Relaxed crystal structures

Be4P6N12Se (I-43m), relaxed in r2SCAN:
{"group": "I-43m", "cell": {"a": 7.848}, "sites": [["Be", "8c", 0.1762, 0.1762, 0.1762], ["P", "12d", 0.25, 0.5, 0], ["N", "24g", 0.1369, 0.1369, 0.392], ["Se", "2a", 0, 0, 0]]}

Be4P6N12Te (I-43m), relaxed in r2SCAN:
{"group": "I-43m", "cell": {"a": 7.924}, "sites": [["Be", "8c", 0.1843, 0.1843, 0.1843], ["P", "12d", 0.25, 0.5, 0], ["N", "24g", 0.1389, 0.1389, 0.3961], ["Te", "2a", 0, 0, 0]]}

Be4P6N12S (I-43m), relaxed in r2SCAN:
{"group": "I-43m", "cell": {"a": 7.804}, "sites": [["Be", "8c", 0.1711, 0.1711, 0.1711], ["P", "12d", 0.25, 0.5, 0], ["N", "24g", 0.1357, 0.1357, 0.3897], ["S", "2a", 0, 0, 0]]}

Si11N12 (I-43m), relaxed in r2SCAN:
{"group": "I-43m", "cell": {"a": 8.1}, "sites": [["Si", "8c", 0.172, 0.172, 0.172], ["Si", "12d", 0.25, 0.5, 0], ["N", "24g", 0.1359, 0.1359, 0.3827], ["Si", "2a", 0, 0, 0]]}

GeSi10N12 (I-43m), relaxed in r2SCAN:
{"group": "I-43m", "cell": {"a": 8.112}, "sites": [["Si", "8c", 0.1731, 0.1731, 0.1731], ["Si", "12d", 0.25, 0.5, 0], ["N", "24g", 0.1363, 0.1363, 0.3833], ["Ge", "2a", 0, 0, 0]]}

SnSi10N12 (I-43m), relaxed in r2SCAN:
{"group": "I-43m", "cell": {"a": 8.199}, "sites": [["Si", "8c", 0.1802, 0.1802, 0.1802], ["Si", "12d", 0.25, 0.5, 0], ["N", "24g", 0.1398, 0.1398, 0.3877], ["Sn", "2a", 0, 0, 0]]}

Co4P6N12S (I-43m), relaxed in r2SCAN:
{"group": "I-43m", "cell": {"a": 8.175}, "sites": [["Co", "8c", 0.1655, 0.1655, 0.1655], ["P", "12d", 0.25, 0.5, 0], ["N", "24g", 0.1408, 0.1408, 0.4102], ["S", "2a", 0, 0, 0]]}

Be4P6N12S (P1), relaxed in r2SCAN:
{"group": "P1", "cell": {"a": 6.809, "b": 6.83, "c": 6.861, "alpha": 110.85, "beta": 108.57, "gamma": 108.67}, "sites": [["P", "1a", 0.33, 0.33, 0.33], ["Be", "1a", 0.5525, -0.0187, -0.029], ["Be", "1a", -0.0303, 0.5741, -0.0177], ["Be", "1a", -0.0228, -0.0101, 0.5671], ["Be", "1a", 0.475, 0.2369, 0.7393], ["P", "1a", 0.4712, 0.7386, 0.2286], ["P", "1a", 0.2185, 0.4678, 0.729], ["P", "1a", 0.7383, 0.4872, 0.2223], ["P", "1a", 0.2367, 0.7491, 0.4951], ["P", "1a", 0.7227, 0.2437, 0.4754], ["N", "1a", 0.512, 0.5221, 0.2665], ["N", "1a", 0.5065, 0.2765, 0.5025], ["N", "1a", 0.2526, 0.5076, 0.5068], ["N", "1a", 0.2195, 0.2339, 0.7017], ["N", "1a", 0.2289, 0.705, 0.2385], ["N", "1a", 0.7062, 0.2425, 0.232], ["N", "1a", 0.4348, 0.7234, -0.0235], ["N", "1a", 0.7263, 0.4695, -0.0131], ["N", "1a", 0.4528, -0.0215, 0.7258], ["N", "1a", 0.7137, -0.0119, 0.442], ["N", "1a", -0.0297, 0.4618, 0.7183], ["N", "1a", -0.0214, 0.7278, 0.4605], ["S", "1a", 0.0491, 0.048, 0.0398]]}

Be4P6N12S (Cm), relaxed in r2SCAN:
{"group": "Cm", "cell": {"a": 8.18, "b": 10.804, "c": 6.692, "beta": 127.38}, "sites": [["Be", "2a", 0.225, 0, 0.3], ["Be", "2a", -0.0384, 0, 0.7498], ["Be", "4b", 0.8596, 0.1419, 0.0279], ["P", "4b", 0.3843, 0.1282, 0.7752], ["P", "4b", 0.6475, 0.146, 0.2853], ["P", "4b", 0.5157, 0.253, 0.5386], ["S", "2a", 0.5135, 0, 0.3239], ["N", "4b", 0.3943, 0.1313, 0.5384], ["N", "2a", 0.2746, 0, 0.755], ["N", "4b", 0.5101, 0.2548, 0.2887], ["N", "4b", 0.6239, 0.1439, 0.0291], ["N", "4b", 0.2542, 0.2425, 0.7837], ["N", "4b", 0.3875, 0.3729, 0.5261], ["N", "2a", -0.0188, 0, 0.024]]}
